Relaxed structures from a DFT study of an adlayer of CO on Al-terminated θ-CuAl2(001)

They can include metastable forms and reference structures, such as a clean host or a free molecule. Learned potentials proposed many of the starting structures, and made any amorphous part.

A slab (Al64C12Cu24O12), relaxed in rev-vdW-DF2 with the first 48 atoms held:
112
Lattice="12.0884 0 0 0 12.0884 0 0 0 25" pbc="T T F"
Al 3.979 0.957 6
Al 10.023 0.957 6
Al 0.957 2.065 6
Al 7.001 2.065 6
Al 5.088 3.979 6
Al 11.132 3.979 6
Al 2.065 5.088 6
Al 8.11 5.088 6
Al 3.979 7.001 6
Al 10.023 7.001 6
Al 0.957 8.11 6
Al 7.001 8.11 6
Al 5.088 10.023 6
Al 11.132 10.023 6
Al 2.065 11.132 6
Al 8.11 11.132 6
Cu 0 0 7.218
Cu 6.044 0 7.218
Cu 3.022 3.022 7.218
Cu 9.066 3.022 7.218
Cu 0 6.044 7.218
Cu 6.044 6.044 7.218
Cu 3.022 9.066 7.218
Cu 9.066 9.066 7.218
Al 2.065 0.957 8.435
Al 8.11 0.957 8.435
Al 5.088 2.065 8.435
Al 11.132 2.065 8.435
Al 0.957 3.979 8.435
Al 7.001 3.979 8.435
Al 3.979 5.088 8.435
Al 10.023 5.088 8.435
Al 2.065 7.001 8.435
Al 8.11 7.001 8.435
Al 5.088 8.11 8.435
Al 11.132 8.11 8.435
Al 0.957 10.023 8.435
Al 7.001 10.023 8.435
Al 3.979 11.132 8.435
Al 10.023 11.132 8.435
Cu 0 0 9.653
Cu 6.044 0 9.653
Cu 3.022 3.022 9.653
Cu 9.066 3.022 9.653
Cu 0 6.044 9.653
Cu 6.044 6.044 9.653
Cu 3.022 9.066 9.653
Cu 9.066 9.066 9.653
Al 11.211 3.828 10.624
Al 5.099 3.973 10.72
Al 3.908 6.887 10.67
Al 0.953 8.131 10.725
Al 11.185 10.063 10.73
Al 10.047 0.899 10.835
Al 7.001 2.088 10.772
Al 1.925 4.973 10.838
Al 8.146 5.114 10.781
Al 10.028 7.058 10.81
Al 5.202 9.878 10.754
Al 2.175 11.141 10.758
Al 8.077 11.053 10.832
Al 4.046 1.042 10.874
Al 1.147 1.925 10.859
Al 7.221 7.996 11.08
Cu 11.788 5.832 12.015
Cu 5.939 11.997 12.02
Cu 3.137 3.144 12.117
Cu 6.069 5.849 12.112
Cu 9.358 9.173 12.142
Cu 9.327 3.249 12.215
Cu 0.221 11.914 12.15
Cu 3.411 8.974 12.29
C 4.327 6.969 12.624
C 1.523 8.234 12.644
C 7.646 2.143 12.667
C 10.701 0.961 12.773
Al 11.733 2.611 13.048
Al 8.282 0.382 13.134
Al 1.848 6.394 13.14
Al 1.738 10.254 13.431
Al 7.58 4.288 13.524
Al 5.613 8.16 13.488
Al 2.599 0.96 13.551
O 3.56 6.225 13.66
O 0.575 8.864 13.669
Al 7.517 9.836 13.742
O 6.742 2.712 13.766
Al 11.178 7.859 13.774
Al 4.381 10.746 13.845
O 9.915 0.364 13.888
Al 10.093 5.007 13.942
Al 5.307 1.648 13.958
C 3.635 2.695 14.008
Al 4.43 4.661 14.022
C 11.768 6.017 14.001
C 5.952 11.911 14.019
C 9.82 9.231 14.134
C 6.232 5.466 14.212
Al 8.238 7.092 14.181
Al 10.883 10.934 14.183
C 0.665 11.591 14.343
Al 1.433 3.85 14.376
O 7.365 11.523 14.449
O 1.017 5.621 14.609
O 1.151 0.734 14.676
O 6.444 6.839 14.682
O 8.584 8.822 14.901
O 3.127 3.781 15.06
C 9.952 3.701 15.49
C 3.962 10.002 15.7
O 9.709 2.864 16.248
O 3.679 9.53 16.71

A slab (Al64C12Cu24O12), relaxed in rev-vdW-DF2 with the first 48 atoms held:
112
Lattice="12.0884 0 0 0 12.0884 0 0 0 25" pbc="T T F"
Al 3.979 0.957 6
Al 10.023 0.957 6
Al 0.957 2.065 6
Al 7.001 2.065 6
Al 5.088 3.979 6
Al 11.132 3.979 6
Al 2.065 5.088 6
Al 8.11 5.088 6
Al 3.979 7.001 6
Al 10.023 7.001 6
Al 0.957 8.11 6
Al 7.001 8.11 6
Al 5.088 10.023 6
Al 11.132 10.023 6
Al 2.065 11.132 6
Al 8.11 11.132 6
Cu 0 0 7.218
Cu 6.044 0 7.218
Cu 3.022 3.022 7.218
Cu 9.066 3.022 7.218
Cu 0 6.044 7.218
Cu 6.044 6.044 7.218
Cu 3.022 9.066 7.218
Cu 9.066 9.066 7.218
Al 2.065 0.957 8.435
Al 8.11 0.957 8.435
Al 5.088 2.065 8.435
Al 11.132 2.065 8.435
Al 0.957 3.979 8.435
Al 7.001 3.979 8.435
Al 3.979 5.088 8.435
Al 10.023 5.088 8.435
Al 2.065 7.001 8.435
Al 8.11 7.001 8.435
Al 5.088 8.11 8.435
Al 11.132 8.11 8.435
Al 0.957 10.023 8.435
Al 7.001 10.023 8.435
Al 3.979 11.132 8.435
Al 10.023 11.132 8.435
Cu 0 0 9.653
Cu 6.044 0 9.653
Cu 3.022 3.022 9.653
Cu 9.066 3.022 9.653
Cu 0 6.044 9.653
Cu 6.044 6.044 9.653
Cu 3.022 9.066 9.653
Cu 9.066 9.066 9.653
Al 11.167 3.861 10.727
Al 5.075 3.988 10.727
Al 3.918 6.902 10.668
Al 11.176 10.041 10.705
Al 10.066 0.92 10.836
Al 4.012 1.007 10.835
Al 1.094 1.976 10.823
Al 6.985 2.115 10.781
Al 1.932 4.983 10.831
Al 8.163 5.063 10.818
Al 10.027 7.046 10.838
Al 0.973 8.127 10.779
Al 5.196 9.905 10.784
Al 2.156 11.106 10.828
Al 8.091 11.086 10.816
Al 7.206 8.001 11.079
Cu 11.858 5.876 12.016
Cu 0.124 11.931 12.037
Cu 5.938 12.06 12.038
Cu 3.121 3.099 12.091
Cu 6.099 5.83 12.112
Cu 9.327 9.217 12.114
Cu 3.329 9.031 12.24
Cu 9.391 3.045 12.325
C 4.315 6.962 12.617
C 7.59 2.103 12.687
C 1.516 8.276 12.722
C 10.611 1.236 12.788
Al 8.287 0.365 13.132
Al 1.826 6.415 13.195
Al 2.684 0.889 13.433
Al 0.079 2.25 13.409
Al 5.564 8.142 13.522
Al 7.647 4.253 13.63
Al 10.09 5.097 13.615
O 3.546 6.189 13.636
O 0.494 8.895 13.682
Al 7.448 9.841 13.709
Al 4.452 10.755 13.662
O 6.774 2.695 13.83
Al 11.127 7.84 13.77
O 9.926 0.395 13.854
Al 4.436 4.623 13.945
Al 1.852 10.101 13.908
Al 5.333 1.65 14.026
C 3.652 2.67 13.968
C 11.761 6.018 14.038
Al 8.195 7.116 13.976
Al 10.862 10.903 14.005
C 0.627 11.587 14.004
C 9.776 9.218 14.098
C 5.962 11.909 14.085
C 6.238 5.44 14.194
O 1.054 0.868 14.353
O 7.374 11.52 14.455
O 1.008 5.689 14.687
O 6.445 6.818 14.653
O 8.533 8.806 14.829
Al 1.328 3.921 14.879
O 3.141 3.74 15.012
C 2.63 9.584 15.73
O 3.087 9.466 16.782
C 0.804 3.589 16.862
O 0.297 3.109 17.771

A slab (Al64C14Cu24O14), relaxed in rev-vdW-DF2 with the first 48 atoms held:
116
Lattice="12.0884 0 0 0 12.0884 0 0 0 25" pbc="T T F"
Al 3.979 0.957 6
Al 10.023 0.957 6
Al 0.957 2.065 6
Al 7.001 2.065 6
Al 5.088 3.979 6
Al 11.132 3.979 6
Al 2.065 5.088 6
Al 8.11 5.088 6
Al 3.979 7.001 6
Al 10.023 7.001 6
Al 0.957 8.11 6
Al 7.001 8.11 6
Al 5.088 10.023 6
Al 11.132 10.023 6
Al 2.065 11.132 6
Al 8.11 11.132 6
Cu 0 0 7.218
Cu 6.044 0 7.218
Cu 3.022 3.022 7.218
Cu 9.066 3.022 7.218
Cu 0 6.044 7.218
Cu 6.044 6.044 7.218
Cu 3.022 9.066 7.218
Cu 9.066 9.066 7.218
Al 2.065 0.957 8.435
Al 8.11 0.957 8.435
Al 5.088 2.065 8.435
Al 11.132 2.065 8.435
Al 0.957 3.979 8.435
Al 7.001 3.979 8.435
Al 3.979 5.088 8.435
Al 10.023 5.088 8.435
Al 2.065 7.001 8.435
Al 8.11 7.001 8.435
Al 5.088 8.11 8.435
Al 11.132 8.11 8.435
Al 0.957 10.023 8.435
Al 7.001 10.023 8.435
Al 3.979 11.132 8.435
Al 10.023 11.132 8.435
Cu 0 0 9.653
Cu 6.044 0 9.653
Cu 3.022 3.022 9.653
Cu 9.066 3.022 9.653
Cu 0 6.044 9.653
Cu 6.044 6.044 9.653
Cu 3.022 9.066 9.653
Cu 9.066 9.066 9.653
Al 11.25 3.743 10.596
Al 3.821 6.851 10.645
Al 0.878 8.207 10.646
Al 5.201 9.85 10.612
Al 5.062 4.014 10.709
Al 3.995 0.981 10.808
Al 10.048 0.962 10.833
Al 6.961 2.088 10.772
Al 8.367 5.072 10.789
Al 11.03 10.171 10.831
Al 2.097 11.117 10.818
Al 10.119 7.138 10.864
Al 7.262 7.886 10.906
Al 8.078 11.13 10.867
Al 1.214 1.897 10.999
Al 1.757 4.805 11.044
Cu 6.305 5.716 11.988
Cu 3.293 3.086 12.129
Cu 5.797 11.939 12.073
Cu 11.513 5.545 12.179
Cu 9.17 9.131 12.153
Cu 0.056 12.066 12.157
Cu 9.442 3.155 12.26
Cu 3.138 9.111 12.406
C 3.963 7.249 12.605
C 1.289 8.343 12.6
C 4.931 10.051 12.57
C 7.604 2.374 12.653
C 10.532 1.321 12.789
Al 8.018 0.557 13.145
Al 1.64 6.526 13.131
Al 5.76 7.726 13.132
Al 7.75 4.436 13.62
O 3.383 6.391 13.64
O 0.305 8.959 13.573
O 5.849 9.432 13.646
Al 1.488 10.371 13.552
Al 2.39 1.145 13.716
O 6.734 2.947 13.748
Al 10.915 7.895 13.695
O 9.703 0.485 13.769
Al 4.378 4.855 13.792
Al 7.532 10.055 13.779
Al 11.797 2.318 13.912
C 6.212 5.564 14.039
Al 4.144 11.247 13.961
Al 5.311 1.935 14.117
C 3.542 2.767 14.117
C 11.581 6.075 14.117
Al 10.611 11.039 14.121
C 5.865 0.11 14.179
Al 1.446 4.105 14.213
C 9.603 9.339 14.162
C 0.342 11.701 14.275
O 7.246 11.695 14.549
O 0.751 0.935 14.687
Al 10.036 5.045 14.712
O 0.889 5.822 14.67
O 6.434 6.948 14.653
Al 8.25 7.155 14.807
O 3.145 4.025 14.917
O 8.345 8.979 15.013
C 10.391 3.065 15.442
C 3.649 10.14 15.632
O 9.998 2.37 16.31
C 9.182 5.632 16.477
O 3.301 9.639 16.605
O 8.677 5.457 17.517

A slab (Al64C14Cu24O14), relaxed in rev-vdW-DF2 with the first 48 atoms held:
116
Lattice="12.0884 0 0 0 12.0884 0 0 0 25" pbc="T T F"
Al 3.979 0.957 6
Al 10.023 0.957 6
Al 0.957 2.065 6
Al 7.001 2.065 6
Al 5.088 3.979 6
Al 11.132 3.979 6
Al 2.065 5.088 6
Al 8.11 5.088 6
Al 3.979 7.001 6
Al 10.023 7.001 6
Al 0.957 8.11 6
Al 7.001 8.11 6
Al 5.088 10.023 6
Al 11.132 10.023 6
Al 2.065 11.132 6
Al 8.11 11.132 6
Cu 0 0 7.218
Cu 6.044 0 7.218
Cu 3.022 3.022 7.218
Cu 9.066 3.022 7.218
Cu 0 6.044 7.218
Cu 6.044 6.044 7.218
Cu 3.022 9.066 7.218
Cu 9.066 9.066 7.218
Al 2.065 0.957 8.435
Al 8.11 0.957 8.435
Al 5.088 2.065 8.435
Al 11.132 2.065 8.435
Al 0.957 3.979 8.435
Al 7.001 3.979 8.435
Al 3.979 5.088 8.435
Al 10.023 5.088 8.435
Al 2.065 7.001 8.435
Al 8.11 7.001 8.435
Al 5.088 8.11 8.435
Al 11.132 8.11 8.435
Al 0.957 10.023 8.435
Al 7.001 10.023 8.435
Al 3.979 11.132 8.435
Al 10.023 11.132 8.435
Cu 0 0 9.653
Cu 6.044 0 9.653
Cu 3.022 3.022 9.653
Cu 9.066 3.022 9.653
Cu 0 6.044 9.653
Cu 6.044 6.044 9.653
Cu 3.022 9.066 9.653
Cu 9.066 9.066 9.653
Al 5.265 9.797 10.561
Al 11.219 3.847 10.702
Al 5.063 3.981 10.682
Al 3.902 6.903 10.7
Al 11.145 10.061 10.738
Al 10.027 0.937 10.806
Al 4 1.012 10.847
Al 6.944 2.071 10.771
Al 8.312 5.044 10.796
Al 0.974 8.152 10.757
Al 2.115 11.12 10.812
Al 8.089 11.103 10.838
Al 1.143 1.949 10.884
Al 1.922 4.978 10.869
Al 10.117 7.101 10.873
Al 7.406 7.748 11.008
Cu 6.245 5.628 12.04
Cu 11.872 5.843 12.042
Cu 3.191 3.158 12.098
Cu 9.282 9.177 12.14
Cu 5.801 11.908 12.071
Cu 0.034 11.994 12.116
Cu 9.44 3.146 12.312
Cu 3.295 9.076 12.519
C 5.108 9.961 12.518
C 7.604 2.31 12.631
C 4.114 7.166 12.675
C 1.478 8.329 12.707
C 10.529 1.272 12.755
Al 8.095 0.506 13.087
Al 1.755 6.492 13.245
Al 5.885 7.667 13.211
Al 12.019 2.417 13.351
Al 2.524 1.158 13.517
O 0.488 8.983 13.647
O 5.988 9.396 13.628
Al 1.61 10.404 13.619
Al 7.739 4.269 13.745
Al 10.119 5.15 13.695
O 3.48 6.281 13.665
Al 11.059 7.999 13.719
O 9.753 0.544 13.805
O 6.734 2.795 13.787
Al 7.67 10.008 13.797
Al 4.18 11.187 13.831
Al 4.411 4.743 13.947
C 3.591 2.826 14.049
Al 5.28 1.826 14.114
C 6.264 5.455 14.11
C 11.73 6.178 14.062
C 5.888 0.015 14.205
C 9.727 9.42 14.154
C 0.415 11.777 14.181
O 0.881 1.05 14.443
Al 10.651 11.182 14.443
O 7.297 11.661 14.513
O 6.58 6.84 14.681
Al 8.414 7.056 14.703
O 0.955 5.842 14.769
Al 1.239 4.061 14.86
O 3.06 3.921 15.018
O 8.48 8.895 14.99
C 9.02 6.244 16.491
C 10.295 11.44 16.482
C 0.573 3.55 16.761
O 9.766 5.807 17.256
O 0.008 2.958 17.565
O 10.3 11.389 17.623

A slab (Al64C14Cu24O14), relaxed in rev-vdW-DF2 with the first 48 atoms held:
116
Lattice="12.0884 0 0 0 12.0884 0 0 0 25" pbc="T T F"
Al 3.979 0.957 6
Al 10.023 0.957 6
Al 0.957 2.065 6
Al 7.001 2.065 6
Al 5.088 3.979 6
Al 11.132 3.979 6
Al 2.065 5.088 6
Al 8.11 5.088 6
Al 3.979 7.001 6
Al 10.023 7.001 6
Al 0.957 8.11 6
Al 7.001 8.11 6
Al 5.088 10.023 6
Al 11.132 10.023 6
Al 2.065 11.132 6
Al 8.11 11.132 6
Cu 0 0 7.218
Cu 6.044 0 7.218
Cu 3.022 3.022 7.218
Cu 9.066 3.022 7.218
Cu 0 6.044 7.218
Cu 6.044 6.044 7.218
Cu 3.022 9.066 7.218
Cu 9.066 9.066 7.218
Al 2.065 0.957 8.435
Al 8.11 0.957 8.435
Al 5.088 2.065 8.435
Al 11.132 2.065 8.435
Al 0.957 3.979 8.435
Al 7.001 3.979 8.435
Al 3.979 5.088 8.435
Al 10.023 5.088 8.435
Al 2.065 7.001 8.435
Al 8.11 7.001 8.435
Al 5.088 8.11 8.435
Al 11.132 8.11 8.435
Al 0.957 10.023 8.435
Al 7.001 10.023 8.435
Al 3.979 11.132 8.435
Al 10.023 11.132 8.435
Cu 0 0 9.653
Cu 6.044 0 9.653
Cu 3.022 3.022 9.653
Cu 9.066 3.022 9.653
Cu 0 6.044 9.653
Cu 6.044 6.044 9.653
Cu 3.022 9.066 9.653
Cu 9.066 9.066 9.653
Al 9.889 0.809 10.67
Al 6.969 2.089 10.749
Al 11.226 3.817 10.703
Al 5.074 4.005 10.728
Al 3.844 6.854 10.67
Al 0.925 8.133 10.75
Al 5.182 9.861 10.703
Al 11.119 10.049 10.728
Al 3.977 0.973 10.766
Al 8.191 5.052 10.82
Al 10.021 7.017 10.766
Al 2.147 11.096 10.82
Al 1.189 1.943 10.972
Al 1.899 4.894 10.955
Al 7.233 7.987 10.972
Al 7.944 10.938 10.954
Cu 6.136 5.881 12.037
Cu 11.803 5.899 12.037
Cu 0.092 11.926 12.037
Cu 5.758 11.944 12.036
Cu 3.283 2.987 12.167
Cu 9.327 9.031 12.167
Cu 9.387 3.107 12.314
Cu 3.343 9.151 12.313
C 10.383 1.007 12.591
C 4.339 7.051 12.591
C 7.537 2.298 12.659
C 1.493 8.342 12.659
Al 8.068 0.499 13.109
Al 2.024 6.544 13.11
Al 11.734 2.236 13.24
Al 5.69 8.279 13.239
O 9.732 0.293 13.742
O 6.622 2.903 13.729
Al 7.787 4.338 13.655
O 3.688 6.337 13.742
O 0.579 8.947 13.729
Al 1.744 10.383 13.655
Al 1.351 4.031 13.77
Al 7.396 10.074 13.77
Al 4.734 4.845 13.885
Al 10.778 10.89 13.885
Al 2.255 1.407 14.001
Al 5.186 1.809 13.955
C 11.803 5.99 14.024
Al 8.301 7.451 14.002
Al 11.23 7.854 13.955
C 5.759 12.034 14.024
Al 10.487 4.508 14.133
C 6.484 5.691 14.094
Al 4.444 10.551 14.131
C 0.439 11.736 14.094
C 3.79 3.162 14.17
C 9.834 9.206 14.17
O 0.51 1.035 14.494
O 1.139 5.709 14.514
O 6.555 7.079 14.494
O 7.183 11.753 14.514
O 2.495 3.045 14.892
O 8.539 9.089 14.892
C 9.163 5.888 15.117
C 3.117 11.932 15.114
C 10.482 3.274 15.785
C 4.438 9.319 15.785
O 2.979 0.001 16.302
O 9.022 6.046 16.305
O 10.349 2.435 16.555
O 4.305 8.479 16.554

A slab (Al64C14Cu24O14), relaxed in rev-vdW-DF2 with the first 48 atoms held:
116
Lattice="12.0884 0 0 0 12.0884 0 0 0 25" pbc="T T F"
Al 3.979 0.957 6
Al 10.023 0.957 6
Al 0.957 2.065 6
Al 7.001 2.065 6
Al 5.088 3.979 6
Al 11.132 3.979 6
Al 2.065 5.088 6
Al 8.11 5.088 6
Al 3.979 7.001 6
Al 10.023 7.001 6
Al 0.957 8.11 6
Al 7.001 8.11 6
Al 5.088 10.023 6
Al 11.132 10.023 6
Al 2.065 11.132 6
Al 8.11 11.132 6
Cu 0 0 7.218
Cu 6.044 0 7.218
Cu 3.022 3.022 7.218
Cu 9.066 3.022 7.218
Cu 0 6.044 7.218
Cu 6.044 6.044 7.218
Cu 3.022 9.066 7.218
Cu 9.066 9.066 7.218
Al 2.065 0.957 8.435
Al 8.11 0.957 8.435
Al 5.088 2.065 8.435
Al 11.132 2.065 8.435
Al 0.957 3.979 8.435
Al 7.001 3.979 8.435
Al 3.979 5.088 8.435
Al 10.023 5.088 8.435
Al 2.065 7.001 8.435
Al 8.11 7.001 8.435
Al 5.088 8.11 8.435
Al 11.132 8.11 8.435
Al 0.957 10.023 8.435
Al 7.001 10.023 8.435
Al 3.979 11.132 8.435
Al 10.023 11.132 8.435
Cu 0 0 9.653
Cu 6.044 0 9.653
Cu 3.022 3.022 9.653
Cu 9.066 3.022 9.653
Cu 0 6.044 9.653
Cu 6.044 6.044 9.653
Cu 3.022 9.066 9.653
Cu 9.066 9.066 9.653
Al 11.224 3.839 10.741
Al 5.111 3.974 10.694
Al 3.899 6.889 10.725
Al 0.907 8.154 10.71
Al 5.16 9.883 10.701
Al 10.061 0.936 10.789
Al 4 1.008 10.831
Al 7.006 2.079 10.752
Al 8.186 5.081 10.786
Al 10.023 7.068 10.827
Al 7.161 8.004 10.842
Al 11.091 10.106 10.8
Al 2.147 11.13 10.794
Al 8.073 11.093 10.795
Al 1.932 4.941 10.886
Al 1.18 1.982 11.063
Cu 11.835 5.92 12.017
Cu 5.812 11.898 12.035
Cu 6.089 5.86 12.07
Cu 0.139 11.997 12.125
Cu 3.271 3.118 12.155
Cu 3.329 9.131 12.239
Cu 9.204 9.131 12.176
Cu 9.411 3.04 12.311
C 1.491 8.278 12.616
C 10.513 1.127 12.747
C 7.592 2.203 12.662
C 4.409 7.11 12.665
Al 8.016 0.379 13.127
Al 2.019 6.475 13.094
Al 5.858 8.281 13.246
Al 7.71 4.305 13.491
Al 1.672 10.321 13.569
O 9.707 0.22 13.695
O 6.678 2.83 13.708
O 0.554 8.876 13.653
Al 1.339 3.82 13.755
Al 10.311 4.858 13.825
O 3.688 6.413 13.754
Al 11.187 7.783 13.784
Al 5.212 1.79 13.886
Al 10.736 10.823 13.894
Al 4.202 10.98 13.94
Al 2.347 1.107 14.023
Al 11.533 2.183 14.023
C 11.894 5.973 14.037
C 5.854 12.022 14.029
C 3.822 3.179 14.126
C 6.447 5.617 14.13
C 9.774 9.131 14.147
Al 7.607 9.843 14.075
C 0.403 11.609 14.22
Al 4.621 4.963 14.357
O 1.193 5.537 14.461
O 6.727 7.002 14.455
O 7.238 11.576 14.556
O 0.639 0.84 14.745
O 2.542 2.822 14.825
Al 8.52 6.947 14.753
C 4.565 9.362 15.142
O 8.67 8.778 15.15
C 10.295 2.33 15.657
O 4.384 8.564 15.98
C 4.261 5.257 16.404
O 9.7 2.47 16.632
C 8.415 5.94 16.593
O 4.277 5.191 17.542
O 8.832 5.347 17.483

A slab (Al64C17Cu24O17), relaxed in rev-vdW-DF2 with the first 48 atoms held:
122
Lattice="12.0884 0 0 0 12.0884 0 0 0 25" pbc="T T F"
Al 3.979 0.957 6
Al 10.023 0.957 6
Al 0.957 2.065 6
Al 7.001 2.065 6
Al 5.088 3.979 6
Al 11.132 3.979 6
Al 2.065 5.088 6
Al 8.11 5.088 6
Al 3.979 7.001 6
Al 10.023 7.001 6
Al 0.957 8.11 6
Al 7.001 8.11 6
Al 5.088 10.023 6
Al 11.132 10.023 6
Al 2.065 11.132 6
Al 8.11 11.132 6
Cu 0 0 7.218
Cu 6.044 0 7.218
Cu 3.022 3.022 7.218
Cu 9.066 3.022 7.218
Cu 0 6.044 7.218
Cu 6.044 6.044 7.218
Cu 3.022 9.066 7.218
Cu 9.066 9.066 7.218
Al 2.065 0.957 8.435
Al 8.11 0.957 8.435
Al 5.088 2.065 8.435
Al 11.132 2.065 8.435
Al 0.957 3.979 8.435
Al 7.001 3.979 8.435
Al 3.979 5.088 8.435
Al 10.023 5.088 8.435
Al 2.065 7.001 8.435
Al 8.11 7.001 8.435
Al 5.088 8.11 8.435
Al 11.132 8.11 8.435
Al 0.957 10.023 8.435
Al 7.001 10.023 8.435
Al 3.979 11.132 8.435
Al 10.023 11.132 8.435
Cu 0 0 9.653
Cu 6.044 0 9.653
Cu 3.022 3.022 9.653
Cu 9.066 3.022 9.653
Cu 0 6.044 9.653
Cu 6.044 6.044 9.653
Cu 3.022 9.066 9.653
Cu 9.066 9.066 9.653
Al 0.846 8.231 10.602
Al 6.874 8.227 10.56
Al 6.969 2.132 10.7
Al 3.905 6.902 10.697
Al 10.036 0.957 10.823
Al 0.977 2.104 10.829
Al 8.051 5.022 10.793
Al 9.959 6.942 10.756
Al 2.12 11.197 10.786
Al 4.073 1.019 10.924
Al 5.063 4.088 10.862
Al 11.111 4.054 10.912
Al 1.879 4.953 10.898
Al 4.899 10.244 10.897
Al 10.883 10.239 10.93
Al 8.103 11.077 10.88
Cu 6.197 0.043 12.136
Cu 0.129 0.089 12.08
Cu 3.073 3.064 12.064
Cu 3.042 8.976 12.117
Cu 9.222 3.011 12.233
Cu 6.021 6.126 12.245
Cu 12.068 6.186 12.212
Cu 9.001 8.943 12.185
C 1.157 8.088 12.54
C 7.014 8.06 12.506
C 7.37 1.974 12.634
C 4.155 6.957 12.698
C 10.22 7.191 12.724
C 10.438 1.263 12.79
Al 7.495 4.338 13.436
O 6.209 9.015 13.367
O 0.377 9.144 13.416
O 3.21 6.068 13.492
Al 2.293 1.047 13.593
O 6.416 2.863 13.595
Al 1.646 10.449 13.564
O 9.648 0.293 13.732
Al 5.01 1.745 13.672
O 9.376 6.289 13.675
Al 7.302 10.475 13.71
Al 10.731 10.954 13.714
Al 1.27 4.194 13.889
Al 4.207 4.625 13.905
Al 11.642 2.271 13.97
C 3.34 2.718 14.031
Al 10.505 4.855 13.971
Al 4.697 8.286 14.028
Al 1.831 7.107 14.101
Al 7.919 7.321 14.115
Al 11.161 8.154 14.103
Al 8.178 1.179 14.2
C 0.385 11.745 14.161
C 5.765 12.045 14.155
C 6.528 5.836 14.343
C 8.739 9.202 14.258
C 3.209 9.528 14.28
C 0.158 5.707 14.394
C 9.056 3.65 14.499
Al 4.056 11.257 14.637
O 0.734 0.982 14.652
O 10.126 9.528 14.763
O 2.813 3.871 14.889
O 7.143 11.944 14.882
O 5.436 5.37 15.011
O 2.953 8.246 15.013
O 0.196 7.05 15.053
O 8.807 2.525 15.215
C 5.512 7.873 15.909
C 10.975 2.402 15.998
C 3.365 11.954 16.411
O 5.801 7.754 17.007
O 10.995 2.621 17.117
O 2.798 0.333 17.29

A slab (Al64C17Cu24O17), relaxed in rev-vdW-DF2 with the first 48 atoms held:
122
Lattice="12.0884 0 0 0 12.0884 0 0 0 25" pbc="T T F"
Al 3.979 0.957 6
Al 10.023 0.957 6
Al 0.957 2.065 6
Al 7.001 2.065 6
Al 5.088 3.979 6
Al 11.132 3.979 6
Al 2.065 5.088 6
Al 8.11 5.088 6
Al 3.979 7.001 6
Al 10.023 7.001 6
Al 0.957 8.11 6
Al 7.001 8.11 6
Al 5.088 10.023 6
Al 11.132 10.023 6
Al 2.065 11.132 6
Al 8.11 11.132 6
Cu 0 0 7.218
Cu 6.044 0 7.218
Cu 3.022 3.022 7.218
Cu 9.066 3.022 7.218
Cu 0 6.044 7.218
Cu 6.044 6.044 7.218
Cu 3.022 9.066 7.218
Cu 9.066 9.066 7.218
Al 2.065 0.957 8.435
Al 8.11 0.957 8.435
Al 5.088 2.065 8.435
Al 11.132 2.065 8.435
Al 0.957 3.979 8.435
Al 7.001 3.979 8.435
Al 3.979 5.088 8.435
Al 10.023 5.088 8.435
Al 2.065 7.001 8.435
Al 8.11 7.001 8.435
Al 5.088 8.11 8.435
Al 11.132 8.11 8.435
Al 0.957 10.023 8.435
Al 7.001 10.023 8.435
Al 3.979 11.132 8.435
Al 10.023 11.132 8.435
Cu 0 0 9.653
Cu 6.044 0 9.653
Cu 3.022 3.022 9.653
Cu 9.066 3.022 9.653
Cu 0 6.044 9.653
Cu 6.044 6.044 9.653
Cu 3.022 9.066 9.653
Cu 9.066 9.066 9.653
Al 0.852 8.235 10.607
Al 6.872 8.225 10.566
Al 9.966 0.902 10.722
Al 6.973 2.135 10.724
Al 3.923 6.923 10.701
Al 0.991 2.108 10.809
Al 8.053 5.02 10.801
Al 9.957 6.945 10.761
Al 2.134 11.198 10.784
Al 5.062 4.086 10.862
Al 11.114 4.085 10.932
Al 1.929 4.995 10.869
Al 10.888 10.206 10.905
Al 4.896 10.252 10.909
Al 8.059 11.025 10.882
Al 4.083 1.015 10.952
Cu 0.122 0.04 12.025
Cu 3.098 3.037 12.084
Cu 3.032 8.997 12.13
Cu 6.219 0.053 12.15
Cu 9.215 3.006 12.197
Cu 6.033 6.123 12.239
Cu 12.076 6.238 12.217
Cu 8.993 8.952 12.195
C 7.008 8.072 12.517
C 1.139 8.138 12.554
C 10.372 1.202 12.665
C 7.384 1.959 12.665
C 4.16 6.95 12.698
C 10.213 7.221 12.728
Al 11.823 2.349 13.364
O 3.191 6.055 13.436
O 6.195 9.01 13.374
O 0.354 9.187 13.427
Al 7.509 4.315 13.466
O 6.436 2.838 13.633
Al 1.65 10.461 13.623
O 9.68 0.311 13.674
Al 2.314 1.027 13.652
Al 5.022 1.728 13.698
O 9.389 6.299 13.68
Al 7.277 10.48 13.741
Al 10.742 10.947 13.677
Al 4.129 4.609 13.924
Al 10.55 4.863 13.905
Al 4.685 8.261 14.043
C 3.34 2.703 14.063
Al 1.795 7.06 14.072
Al 7.915 7.31 14.115
Al 11.153 8.17 14.124
C 0.379 11.799 14.093
Al 8.237 1.199 14.233
C 5.794 12.028 14.182
C 6.509 5.823 14.318
C 8.724 9.205 14.267
C 3.195 9.508 14.322
C 0.193 5.744 14.393
O 0.631 1.082 14.516
C 9.117 3.655 14.497
Al 4.084 11.224 14.682
Al 1.071 4.078 14.811
O 10.107 9.552 14.757
O 7.182 11.969 14.906
O 2.858 3.828 15.038
O 5.408 5.356 14.974
O 2.947 8.198 15.001
O 0.157 7.096 15.097
O 8.985 2.521 15.194
C 5.526 7.832 15.908
C 3.456 11.931 16.471
C 0.302 3.531 16.635
O 5.82 7.701 17.005
O 2.931 0.318 17.375
O 11.682 3.22 17.478
